Relaxed surfaces of CuHf6Bi6S19Cl5 (P21/m)

Miller indices refer to the conventional cell with roughly a = 12.8 Å, b = 11.3 Å, c = 12.1 Å, beta = 89.2°. A slab's termination, or an adsorbate's site, needn't be the most stable one. Unless it was free, the lattice is the bulk crystal's, which may come from another functional.

A (10-1) slab (24 Bi, 20 Cl, 4 Cu, 24 Hf and 76 S atoms), relaxed in r2SCAN+rVV10:
148
Lattice="11.3215 0 0 0 17.8194 0 0 0 33.9993" pbc="T T F"
Cl 2.83 12.046 7.603
Cl 6.597 12.156 7.689
Cl 10.386 12.156 7.689
Bi 0.961 10.156 8.199
Bi 4.7 10.156 8.199
Bi 8.491 10.32 8.168
S 2.83 8.309 8.838
S 6.644 8.286 8.84
S 10.338 8.286 8.84
Cl 0.989 5.049 9.216
Cl 4.672 5.049 9.216
S 8.491 5.017 9.165
Cu 8.491 7.165 9.755
S 6.586 2.048 10.493
S 10.396 2.048 10.493
S 2.83 2.089 10.521
S 0.943 10.844 10.642
S 4.717 10.844 10.642
S 8.491 10.847 10.657
Bi 6.647 4.58 11.032
Bi 10.335 4.58 11.032
Hf 2.83 9.122 11.212
Hf 6.604 9.124 11.192
Hf 10.378 9.124 11.192
Bi 2.83 4.545 11.343
S 0.966 16.944 11.286
S 4.695 16.944 11.286
S 8.491 16.966 11.295
S 0.939 7.589 11.968
S 4.721 7.589 11.968
S 8.491 7.572 12.017
S 6.64 13.875 11.999
S 10.342 13.875 11.999
S 2.83 13.797 12.087
Hf 0.952 1.552 12.195
Hf 4.708 1.552 12.195
Hf 8.491 1.566 12.163
Hf 2.83 16.092 12.838
Hf 6.572 16.158 12.767
Hf 10.41 16.158 12.767
S 8.491 3.879 12.981
S 0.941 3.816 13.095
S 4.719 3.816 13.095
S 2.83 10.155 13.526
S 6.6 10.162 13.523
S 10.382 10.162 13.523
S 2.83 0.759 13.801
S 6.61 0.797 13.787
S 10.373 0.797 13.787
Bi 8.491 13.171 13.807
Bi 0.999 13.097 14.081
Bi 4.662 13.097 14.081
Hf 0.942 8.607 14.413
Hf 4.719 8.607 14.413
Hf 8.491 8.666 14.469
S 0.92 15.667 14.536
S 4.741 15.667 14.536
S 8.491 15.687 14.549
S 2.83 6.971 14.983
S 6.61 7.041 15.057
S 10.372 7.041 15.057
Cl 6.624 12.719 15.88
Cl 10.358 12.719 15.88
S 2.83 12.904 15.93
Cl 2.83 3.437 16.144
Cl 6.577 3.532 16.129
Cl 10.405 3.532 16.129
Bi 0.95 1.495 16.415
Bi 4.711 1.495 16.415
Bi 8.491 1.702 16.464
S 1.013 9.677 16.613
S 4.648 9.677 16.613
S 8.491 9.685 16.662
Cu 8.491 16.125 16.795
Cu 2.83 11.086 17.205
S 2.83 17.525 17.337
S 6.673 17.533 17.386
S 10.309 17.533 17.386
Bi 2.83 7.689 17.535
Bi 6.611 7.896 17.584
Bi 10.371 7.896 17.584
Cl 0.916 5.859 17.871
Cl 4.744 5.859 17.871
Cl 8.491 5.954 17.856
S 8.491 14.306 18.069
Cl 0.963 14.491 18.119
Cl 4.698 14.491 18.119
S 0.949 2.349 18.942
S 4.712 2.349 18.942
S 8.491 2.42 19.016
S 2.83 11.523 19.45
Hf 2.83 0.725 19.53
S 6.58 11.543 19.463
S 10.402 11.543 19.463
Hf 6.603 0.784 19.586
Hf 10.379 0.784 19.586
Bi 6.659 14.113 19.918
Bi 10.323 14.113 19.918
S 0.949 8.594 20.212
S 4.712 8.594 20.212
S 8.491 8.632 20.199
Bi 2.83 14.039 20.192
S 0.939 17.048 20.476
S 4.722 17.048 20.476
S 8.491 17.055 20.473
S 6.602 5.575 20.904
S 10.38 5.575 20.904
S 2.83 5.512 21.019
Hf 0.911 11.052 21.232
Hf 4.75 11.052 21.232
Hf 8.491 11.118 21.162
Hf 2.83 7.825 21.836
Hf 6.613 7.839 21.804
Hf 10.369 7.839 21.804
S 8.491 13.413 21.912
S 2.83 1.819 21.982
S 6.6 1.802 22.032
S 10.382 1.802 22.032
S 0.979 13.335 22.001
S 4.682 13.335 22.001
Bi 8.491 4.845 22.656
S 2.83 10.245 22.704
S 6.627 10.267 22.713
S 10.355 10.267 22.713
Hf 0.943 0.267 22.807
Hf 4.717 0.267 22.807
Hf 8.491 0.269 22.787
Bi 0.987 4.81 22.967
Bi 4.674 4.81 22.967
S 2.83 16.363 23.343
S 6.604 16.367 23.357
S 10.378 16.367 23.357
S 0.925 7.343 23.506
S 4.736 7.343 23.506
S 8.491 7.302 23.478
Cu 2.83 2.226 24.245
Cl 6.649 4.341 24.783
Cl 10.333 4.341 24.783
S 2.83 4.374 24.834
S 0.983 1.105 25.16
S 4.678 1.105 25.16
S 8.491 1.081 25.161
Bi 2.83 16.89 25.831
Bi 6.621 17.054 25.8
Bi 10.361 17.054 25.8
Cl 0.936 15.055 26.311
Cl 4.725 15.055 26.311
Cl 8.491 15.165 26.396

A (101) slab (24 Bi, 20 Cl, 4 Cu, 24 Hf and 76 S atoms), relaxed in r2SCAN+rVV10 with the first 92 atoms held:
148
Lattice="11.3215 0 0 0 17.5228 0 0 0 34.4284" pbc="T T F"
S 6.619 0.32 12.02
S 10.363 0.32 12.02
S 2.83 0.313 12.056
S 1.013 11.684 12.189
S 4.648 11.684 12.189
S 8.491 11.706 12.2
Hf 2.83 6.159 12.43
Hf 6.607 6.179 12.44
Hf 10.375 6.179 12.44
Hf 0.946 9.386 13.093
Hf 4.715 9.386 13.093
Hf 8.491 9.407 13.102
S 2.83 3.859 13.332
S 6.673 3.882 13.343
S 10.309 3.882 13.343
S 0.958 15.245 13.513
S 4.703 15.245 13.513
S 8.491 15.252 13.476
S 0.95 6.965 14.015
S 4.71 6.965 14.015
S 8.491 6.976 14.031
Bi 6.618 12.501 14.013
Bi 10.364 12.501 14.013
Bi 2.83 12.453 14.25
Hf 6.579 16.732 14.421
Hf 10.403 16.732 14.421
Hf 2.83 16.791 14.477
Cu 8.491 3.175 14.667
S 6.588 9.964 14.731
S 10.394 9.964 14.731
S 2.83 9.884 14.778
S 0.92 0.88 15.031
S 4.741 0.88 15.031
S 8.491 0.899 15.012
Cl 8.491 12.708 15.968
Cl 0.918 12.734 16.073
Cl 4.742 12.734 16.073
Cl 0.964 4.35 16.396
Cl 4.697 4.35 16.396
S 8.491 4.28 16.594
S 6.635 15.724 16.598
S 10.347 15.724 16.598
S 2.83 15.798 16.678
Bi 6.668 6.123 16.846
Bi 10.314 6.123 16.846
Bi 2.83 6.385 16.939
Bi 8.491 17.452 17.49
Bi 1.008 0.191 17.582
Bi 4.653 0.191 17.582
S 2.83 2.035 17.835
S 8.491 8.039 17.75
S 0.974 8.114 17.83
S 4.686 8.114 17.83
Cl 6.624 1.965 18.032
Cl 10.358 1.965 18.032
Cl 6.579 11.103 18.355
Cl 10.403 11.103 18.355
Cl 2.83 11.13 18.46
S 2.83 5.416 19.416
S 6.58 5.435 19.397
S 10.402 5.435 19.397
S 0.927 13.873 19.698
S 4.734 13.873 19.698
S 8.491 13.953 19.651
Cu 2.83 3.14 19.761
Hf 8.491 7.047 19.952
Hf 0.919 7.106 20.008
Hf 4.742 7.106 20.008
Bi 8.491 11.385 20.178
Bi 0.958 11.336 20.416
Bi 4.703 11.336 20.416
S 2.83 16.861 20.398
S 6.611 16.873 20.413
S 10.371 16.873 20.413
S 6.619 8.592 20.916
S 10.363 8.592 20.916
S 2.83 8.586 20.952
S 1.013 2.433 21.085
S 4.648 2.433 21.085
S 8.491 2.456 21.096
Hf 2.83 14.431 21.326
Hf 6.607 14.451 21.336
Hf 10.375 14.451 21.336
Hf 0.946 0.135 21.989
Hf 4.715 0.135 21.989
Hf 8.491 0.156 21.998
S 2.83 12.131 22.228
S 6.673 12.154 22.239
S 10.309 12.154 22.239
S 0.958 5.995 22.409
S 4.703 5.995 22.409
S 8.491 6.001 22.372
S 8.491 13.357 7.511
Cl 1.029 13.341 7.675
Cl 4.632 13.341 7.675
Bi 6.692 15.064 8.056
Bi 10.29 15.064 8.056
Bi 2.83 15.503 8.123
S 8.491 17.087 8.799
S 0.968 17.249 8.903
S 4.693 17.249 8.903
Cl 6.58 2.863 9.41
Cl 10.402 2.863 9.41
Cl 2.83 2.874 9.529
S 6.578 14.623 10.622
S 10.404 14.623 10.622
S 2.83 14.681 10.571
S 8.491 5.691 10.748
S 0.928 5.604 10.797
S 4.732 5.604 10.797
Hf 8.491 16.282 11.073
Hf 0.899 16.382 11.135
Hf 4.761 16.382 11.135
Bi 8.491 3.152 11.259
Cu 2.83 12.607 11.265
Bi 0.959 3.095 11.508
Bi 4.702 3.095 11.508
S 2.83 8.591 11.54
S 6.607 8.602 11.552
S 10.376 8.602 11.552
Bi 6.619 3.219 22.921
Bi 10.363 3.219 22.921
S 0.946 15.236 22.876
S 4.715 15.236 22.876
S 8.491 15.247 22.888
Bi 2.83 3.162 23.169
Cu 8.491 11.231 23.164
Hf 6.56 7.455 23.294
Hf 10.422 7.455 23.294
Hf 2.83 7.556 23.355
S 6.589 0.711 23.632
S 10.393 0.711 23.632
S 2.83 0.624 23.681
S 0.918 9.215 23.807
S 4.743 9.215 23.807
S 8.491 9.156 23.857
Cl 8.491 3.441 24.899
Cl 0.92 3.452 25.019
Cl 4.741 3.452 25.019
S 6.628 6.588 25.525
S 10.354 6.588 25.525
S 2.83 6.751 25.63
Bi 8.491 8.334 26.306
Bi 1.031 8.774 26.372
Bi 4.63 8.774 26.372
Cl 6.689 10.497 26.754
Cl 10.293 10.497 26.754
S 2.83 10.48 26.917

A (100) slab (12 Bi, 10 Cl, 2 Cu, 12 Hf and 38 S atoms), relaxed in r2SCAN+rVV10 with the first 28 atoms held:
74
Lattice="11.3215 0 0 0 12.1479 0 0 0 27.8853" pbc="T T F"
S 2.83 5.98 11.955
Cl 6.624 6.077 12.141
Cl 10.358 6.077 12.141
S 8.491 12.004 12.14
S 0.958 12.026 12.17
S 4.703 12.026 12.17
Cu 2.83 8.143 12.457
Bi 1.008 4.54 13.133
Bi 4.653 4.54 13.133
Bi 8.491 4.293 13.262
S 6.635 2.464 13.921
S 10.347 2.464 13.921
S 2.83 2.573 13.92
S 1.013 8.631 13.877
S 4.648 8.631 13.877
S 8.491 8.655 13.868
Bi 6.618 10.523 14.52
Bi 10.364 10.523 14.52
Bi 2.83 10.665 14.717
S 2.83 6.021 15.675
S 6.611 6.04 15.677
S 10.371 6.04 15.677
Cl 8.491 12.096 15.7
Cl 0.918 0.043 15.753
Cl 4.742 0.043 15.753
Hf 0.946 7.728 16.175
Hf 4.715 7.728 16.175
Hf 8.491 7.749 16.166
S 8.491 10.091 7.443
S 1.015 10.17 7.477
S 4.646 10.17 7.477
Bi 6.646 8.174 8.226
Bi 10.336 8.174 8.226
Bi 2.83 8.335 8.244
S 8.491 6.336 8.596
Cl 0.931 6.413 9.009
Cl 4.73 6.413 9.009
S 2.83 0.593 9.287
S 6.616 0.587 9.254
S 10.366 0.587 9.254
Hf 8.491 11.049 9.681
Hf 0.914 11.121 9.694
Hf 4.747 11.121 9.694
S 6.603 9.444 10.49
S 10.379 9.444 10.49
Cu 8.491 5.477 10.581
S 2.83 9.473 10.579
S 0.916 3.162 10.902
S 4.745 3.162 10.902
S 8.491 3.179 10.871
Hf 2.83 1.632 11.652
Hf 6.581 1.559 11.675
Hf 10.401 1.559 11.675
S 2.83 9.301 16.947
S 6.589 9.321 16.859
S 10.393 9.321 16.859
S 0.939 3.474 17.303
S 4.722 3.474 17.303
S 8.491 3.477 17.305
Hf 2.83 5.11 18.095
Hf 6.606 5.124 18.097
Hf 10.376 5.124 18.097
S 0.947 6.749 18.574
S 4.714 6.749 18.574
S 8.491 6.762 18.571
Cl 2.83 0.46 18.832
Cl 6.612 0.462 18.82
Cl 10.37 0.462 18.82
Bi 0.94 2.309 19.577
Bi 4.721 2.309 19.577
Bi 8.491 2.31 19.58
S 2.83 4.133 20.362
S 6.605 4.143 20.363
S 10.378 4.143 20.363

A (011) slab (24 Bi, 20 Cl, 4 Cu, 24 Hf and 76 S atoms), relaxed in r2SCAN+rVV10 with the first 67 atoms held:
148
Lattice="12.8343 0 0 -0.2042 16.6043 0 0 0 31.6028" pbc="T T F"
S 3.095 16.26 12.013
Bi 10.543 1.28 12.991
S 9.74 6.898 13.001
S 9.585 15.193 13.007
Bi 9.056 9.533 13.105
S 7.975 3.681 13.43
Cl 11.51 3.761 13.374
Cl 7.796 12.017 13.354
S 11.381 11.967 13.455
Hf 7.457 6.207 13.645
Hf 11.826 14.536 13.62
S 6.309 0.503 13.826
S 0.231 8.816 13.826
S 12.808 0.344 13.984
S 6.73 8.646 13.973
Hf 5.59 2.937 14.118
Hf 1.012 11.238 14.081
S 5.061 5.464 14.337
S 1.423 13.79 14.316
Cl 4.985 13.766 14.338
S 1.341 5.449 14.352
Bi 3.778 16.179 14.649
Bi 2.495 7.759 14.69
S 3.248 10.639 14.716
S 3.307 2.293 14.808
Cu 1.88 3.873 15.821
S 9.731 9.501 15.828
Bi 8.857 12.217 15.782
S 9.791 1.104 15.865
Bi 10.419 3.715 15.968
Cl 11.51 6.306 16.105
S 7.975 6.245 16.18
S 11.381 14.52 16.194
Cl 7.796 14.624 16.151
Hf 12.027 0.428 16.418
Hf 7.449 8.767 16.422
S 6.399 3.081 16.559
S 0.204 11.373 16.569
S 0 2.9 16.727
S 6.64 11.193 16.737
Hf 5.59 5.506 16.874
Hf 1.012 13.845 16.878
S 5.064 8.028 17.116
Cl 5.039 16.253 17.145
S 1.454 16.357 17.102
Cl 1.529 7.967 17.191
Bi 2.619 10.558 17.328
S 3.248 13.17 17.431
Bi 4.182 2.056 17.514
S 3.307 4.772 17.468
Cu 11.159 10.401 17.475
S 9.731 11.98 18.488
S 9.791 3.635 18.58
Bi 10.543 6.514 18.606
Bi 9.056 14.699 18.647
S 11.697 8.825 18.944
Cl 8.054 0.507 18.958
S 11.615 0.483 18.98
S 7.977 8.809 18.959
Hf 12.027 3.035 19.215
Hf 7.449 11.336 19.178
S 6.309 5.627 19.323
S 0.231 13.929 19.312
S -0.027 5.458 19.47
S 6.73 13.77 19.47
Hf 5.582 8.066 19.651
Hf 1.008 16.342 19.676
Cl 2.988 2.747 6.257
S 9.714 1.69 7.411
S 9.676 9.796 7.452
Bi 9.129 4.247 7.672
Bi 10.018 12.287 7.843
Cl 11.488 15.098 7.829
Cl 7.809 6.757 7.864
S 11.368 6.895 7.921
S 7.804 15.311 7.861
S 6.398 12.258 8.037
S 12.74 3.816 8.164
Hf 7.646 1.002 8.527
S 6.761 3.423 8.452
Cl 5.152 8.655 8.492
Hf 11.761 9.25 8.529
S 12.521 11.7 8.465
Bi 2.254 2.867 8.638
Bi 4.343 10.989 8.766
S 5.202 0.375 8.908
S 3.009 5.31 8.942
Hf 0.659 6.074 8.912
S 1.37 8.567 8.878
Hf 5.707 14.463 8.902
Cu 11.069 2.551 9.097
S 3.349 13.826 9.124
S 9.736 4.322 10.235
Bi 8.975 7.056 10.244
Bi 10.425 15.431 10.185
S 9.542 12.513 10.348
S 11.772 1.106 10.635
Cl 7.824 9.435 10.666
S 8.05 1.157 10.911
Hf 7.384 3.721 10.928
S 11.363 9.386 10.907
Hf 11.865 11.978 10.934
S 6.679 6.099 11.197
S 12.636 14.352 11.192
S 0.18 6.228 11.269
Cl 4.949 11.064 11.268
S 6.222 14.56 11.268
Hf 5.535 0.421 11.416
Hf 1.103 8.674 11.432
Cl 1.546 2.799 11.612
S 5.049 2.92 11.594
S 1.453 11.215 11.567
Bi 3.774 13.633 11.735
Bi 2.51 5.174 12.041
S 3.289 7.944 12.004
S 1.712 2.324 19.687
S 5.016 10.617 19.805
Cl 5.292 2.272 19.917
Cl 1.544 10.521 19.954
S 3.174 7.37 20.147
S 3.35 15.737 20.172
Bi 4.081 4.754 20.389
Bi 2.451 12.991 20.4
S 9.645 14.598 21.347
S 9.888 6.359 21.362
Bi 10.885 9.201 21.354
Bi 8.612 0.739 21.538
S 8.07 11.249 21.568
S 11.606 2.996 21.685
Cl 11.718 11.538 21.747
Hf 12.096 5.531 21.757
Hf 7.438 13.778 21.796
S 6.318 8.177 21.978
S 0.622 0.018 22.14
Hf 1.318 2.484 22.097
Cl 7.748 3.021 22.079
Hf 5.664 10.471 22.174
S 6.477 15.961 22.426
S 0.064 7.833 22.464
Bi 2.776 7.628 22.681
Bi 2.941 16.02 22.712
Cl 4.842 5.303 22.795
S 1.777 13.427 22.847
S 1.345 4.792 22.935
S 3.459 2.049 22.973
S 3.466 10.111 23.195
Cu 3.686 12.452 23.156
S 5.846 12.642 23.453

A (011) slab (24 Bi, 20 Cl, 4 Cu, 24 Hf and 76 S atoms), relaxed in r2SCAN+rVV10 with the first 54 atoms held:
148
Lattice="12.8343 0 0 -0.2042 16.6043 0 0 0 30.5958" pbc="T T F"
Cu 11.159 2.681 11.984
Bi 3.978 10.941 12.023
S 3.103 13.657 11.977
S 9.731 4.26 12.997
S 9.587 12.519 13.089
Bi 10.339 15.399 13.115
Bi 9.056 6.98 13.156
S 7.977 1.089 13.468
S 11.697 1.105 13.453
Cl 7.85 9.392 13.467
S 11.411 9.368 13.489
Hf 7.449 3.617 13.688
Hf 11.823 11.92 13.724
S 0.231 6.21 13.821
S 6.105 14.512 13.832
S 6.73 6.051 13.98
S 12.604 14.343 13.979
Hf 5.582 0.347 14.16
Hf 1.008 8.622 14.185
S 1.454 11.191 14.35
Cl 1.529 2.793 14.431
S 5.064 2.873 14.375
Cl 5.039 11.141 14.451
Bi 3.778 13.625 14.7
Bi 2.495 5.274 14.814
S 3.249 7.965 14.798
S 3.095 16.26 14.804
Bi 10.543 1.28 15.782
S 9.74 6.898 15.792
S 9.585 15.193 15.798
Bi 9.056 9.533 15.896
Cl 7.796 12.017 16.145
S 7.975 3.681 16.22
Cl 11.51 3.761 16.164
S 11.381 11.967 16.246
Hf 7.457 6.207 16.436
Hf 11.826 14.536 16.411
S 6.309 0.503 16.616
S 0.231 8.816 16.617
S 12.808 0.344 16.775
S 6.73 8.646 16.764
Hf 5.59 2.937 16.908
Hf 1.012 11.238 16.872
S 1.341 5.449 17.143
S 5.061 5.464 17.128
S 1.423 13.79 17.107
Cl 4.985 13.766 17.129
Bi 3.778 16.179 17.44
Bi 2.495 7.759 17.481
S 3.248 10.639 17.506
S 3.307 2.293 17.599
Cu 1.88 3.873 18.612
S 9.731 9.501 18.619
Bi 8.857 12.217 18.572
S 9.544 7.166 7.595
S 9.737 15.428 7.622
Cl 7.882 3.996 7.728
Bi 10.032 1.329 7.866
S 11.42 4.366 7.877
Bi 9.826 9.698 7.905
Cl 11.223 12.281 7.876
S 7.759 12.681 7.872
S 12.777 1.341 8.12
S 6.394 9.675 8.136
Cl 5.27 6.075 8.429
S 7.06 0.799 8.475
S 12.392 9.14 8.468
Hf 11.692 6.704 8.575
S 1.157 14.077 8.624
Hf 7.552 15.028 8.574
Bi 1.813 16.381 8.818
Hf 0.703 3.602 8.93
S 1.332 6.104 8.895
Bi 4.413 8.334 8.916
S 5.036 14.429 8.896
Hf 5.675 11.907 8.968
S 3.014 2.923 9.079
S 3.345 11.176 9.276
Cu 3.073 13.468 9.571
Bi 8.798 4.479 10.025
S 9.795 1.787 10.423
Bi 10.306 12.679 10.355
S 9.517 9.993 10.453
Cl 11.408 15.174 10.649
Cl 7.796 6.878 10.676
Hf 7.396 1.102 10.896
S 11.36 6.844 10.965
Hf 11.91 9.428 10.965
S 7.86 15.156 10.979
S 6.638 3.481 11.211
S 12.625 11.804 11.237
S 0.217 3.701 11.307
S 6.283 12.005 11.314
Cl 1.582 0.196 11.376
Hf 1.103 6.211 11.433
Cl 5.048 8.451 11.445
Hf 5.339 14.47 11.433
S 5.051 0.344 11.62
S 1.481 8.699 11.616
Bi 2.728 2.816 11.685
S 3.312 5.433 11.907
S 9.727 1.121 18.689
Bi 10.311 3.738 18.911
S 7.987 6.21 18.976
S 11.354 14.459 18.98
Hf 11.935 0.343 19.163
Cl 11.457 6.358 19.22
Hf 7.495 8.689 19.163
Cl 7.786 14.707 19.15
S -0.013 2.853 19.289
S 6.551 11.153 19.282
S 6.401 3.073 19.385
S 0.21 11.354 19.359
S 4.975 8.002 19.617
Hf 0.925 13.73 19.631
S 1.475 16.314 19.631
Hf 5.642 5.452 19.7
Cl 1.426 7.985 19.946
Cl 5.038 16.28 19.92
S 3.318 13.165 20.143
S 3.244 4.767 20.173
Bi 2.528 10.479 20.241
Bi 4.241 2.075 20.571
Cu 9.761 9.69 21.025
S 9.49 11.982 21.32
S 10.025 3.631 21.517
Hf 7.159 11.252 21.628
S 11.707 0.45 21.701
Hf 12.335 2.952 21.665
S 7.799 8.729 21.7
Bi 8.422 14.824 21.68
Bi 11.021 6.777 21.777
Hf 5.282 8.131 22.021
S 11.677 9.081 21.971
Hf 1.142 16.454 22.02
S 5.979 5.754 22.12
S 0.443 14.018 22.128
Cl 7.768 0.479 22.167
S 0.262 5.212 22.475
S 6.44 13.483 22.459
S 1.618 2.188 22.719
Bi 3.007 5.224 22.73
S 5.076 10.478 22.723
Cl 1.611 10.877 22.72
Bi 3.008 13.46 22.691
Cl 5.157 2.558 22.868
S 3.097 7.73 22.974
S 3.29 15.992 23

A (111) slab (24 Bi, 20 Cl, 4 Cu, 24 Hf and 76 S atoms), relaxed in r2SCAN+rVV10 with the first 58 atoms held:
148
Lattice="16.6056 0 0 7.8766 15.1939 0 0 0 29.2311" pbc="T T F"
Bi 14.903 5.028 11.837
S 9.25 5.583 12.082
S 17.547 5.63 12.105
S 10.138 9.096 12.196
S 18.276 9.485 12.261
S 10.864 12.975 12.33
S 19.072 13.032 12.323
Bi 6.568 6.252 12.497
Bi 13.591 13.655 12.827
Hf 15.873 9.963 13.005
S 7.63 14.673 13.014
Hf 2.282 0.026 13.081
Cl 16.011 14.721 13.079
S 4.717 0.851 13.242
S 12.498 6.811 13.414
Cl 4.1 6.879 13.361
S 13.31 10.273 13.404
Cl 21.708 10.205 13.457
S 13.214 1.04 13.576
Hf 15.65 1.864 13.737
Cl 9.797 2.363 13.738
S 1.572 2.411 13.804
Hf 9.935 7.121 13.812
Bi 12.217 3.429 13.991
Bi 19.24 10.833 14.321
S 6.736 4.052 14.495
S 14.944 4.109 14.488
S 7.532 7.599 14.557
S 15.67 7.988 14.622
S 8.261 11.454 14.713
S 16.558 11.502 14.736
Bi 4.132 4.55 14.941
Bi 10.905 12.056 14.981
Hf 13.257 8.529 15.277
S 21.672 13.2 15.337
Cl 13.404 13.224 15.442
Hf 7.599 13.726 15.422
S 10.047 14.489 15.526
S 19.05 8.598 15.646
S 9.945 5.344 15.727
Cl 18.16 5.416 15.668
S 10.711 8.772 15.716
S 18.514 14.845 15.934
Hf 13.08 0.388 16.065
Cl 7.311 0.904 16.138
S 15.614 0.925 16.152
Hf 7.438 5.618 16.173
Bi 9.738 2.061 16.518
Bi 16.754 9.405 16.573
S 12.465 2.685 16.734
Cu 14.062 4.417 16.653
S 4.205 2.599 16.788
S 4.976 6.153 16.889
S 13.113 6.497 16.924
S 13.884 10.051 17.024
S 5.624 9.965 17.078
Cu 20.633 8.232 17.16
Bi 8.351 10.589 17.295
S 14.243 9.871 7.231
S 22.977 12.327 7.221
S 8.013 0.913 7.792
Bi 10.845 1.899 7.976
Cl 13.225 2.63 8.144
Cl 8.807 9.271 8.102
Bi 11.751 9.855 8.069
S 10.474 12.568 8.217
S 4.924 2.53 8.458
S 9.649 4.038 8.478
S 18.666 12.964 8.526
Hf 21.08 12.72 8.649
Hf 7.436 3.038 8.89
S 17.491 9.623 8.906
Bi 8.133 13.348 8.858
S 18.456 4.149 8.993
Cl 15.104 5.426 9.18
S 6.658 5.392 9.259
S 20.251 7.097 9.315
Hf 15.154 9.998 9.428
Hf 4.321 4.734 9.468
S 11.929 7.499 9.45
Bi 17.68 6.642 9.667
S 21.876 14.425 10.034
Cu 11.535 12.81 10.145
S 13.377 14.389 10.055
Bi 9.052 7.614 10.154
Cu 4.919 8.636 10.206
S 20.888 10.812 10.154
Bi 16.099 15.074 10.203
S 12.758 10.784 10.255
Cl 10.778 1.033 10.412
Hf 18.35 11.423 10.48
S 2.291 0.937 10.661
Hf 4.761 1.406 10.756
Cl 7.787 11.741 10.798
S 7.294 2.166 11.141
S 15.869 11.802 11.057
S 15.037 8.233 11.153
S 6.838 8.518 11.23
S 15.734 2.589 11.284
Hf 18.149 3.322 11.357
Cl 12.409 3.901 11.361
Hf 12.489 8.592 11.536
S 4.106 3.816 11.696
Bi 21.645 12.654 12.011
Bi 17.875 3.183 17.163
S 19.123 11.807 17.427
Hf 10.719 6.97 17.587
Cl 10.791 11.686 17.679
Hf 21.681 12.318 17.8
S 7.485 13.011 17.887
S 8.221 7.395 18.01
S 15.945 13.374 17.992
S 7.393 3.821 18.109
Cl 16.482 7.177 18.09
S 15.582 4.033 18.287
Hf 18.443 14.193 18.401
S 20.934 14.682 18.482
Hf 4.882 4.138 18.642
Cl 12.414 14.493 18.724
Bi 7.129 0.467 18.932
S 10.481 4.806 18.87
S 1.298 1.143 19.037
S 18.985 4.729 19.025
Bi 14.078 8.116 18.968
S 9.768 1.187 19.129
S 19.627 8.465 19.319
Bi 5.567 8.994 19.588
Hf 18.96 10.811 19.628
Hf 8.09 5.633 19.728
S 11.378 8.147 19.657
S 16.641 10.147 19.996
Cl 8.167 10.17 19.984
Bi 15.395 2.197 20.067
S 5.75 5.98 20.229
S 21.36 11.503 20.18
Hf 15.815 12.492 20.244
Hf 2.249 2.772 20.438
S 4.667 2.549 20.552
S 13.597 11.455 20.592
S 18.314 13.053 20.648
Cl 13.013 3.153 20.881
Bi 11.488 5.793 21.007
Cl 9.982 12.927 20.96
Cl 14.374 6.507 21.069
Bi 12.389 13.585 21.135
S 15.195 14.584 21.359
S 16.97 3.195 21.862
S 9.037 5.924 21.899
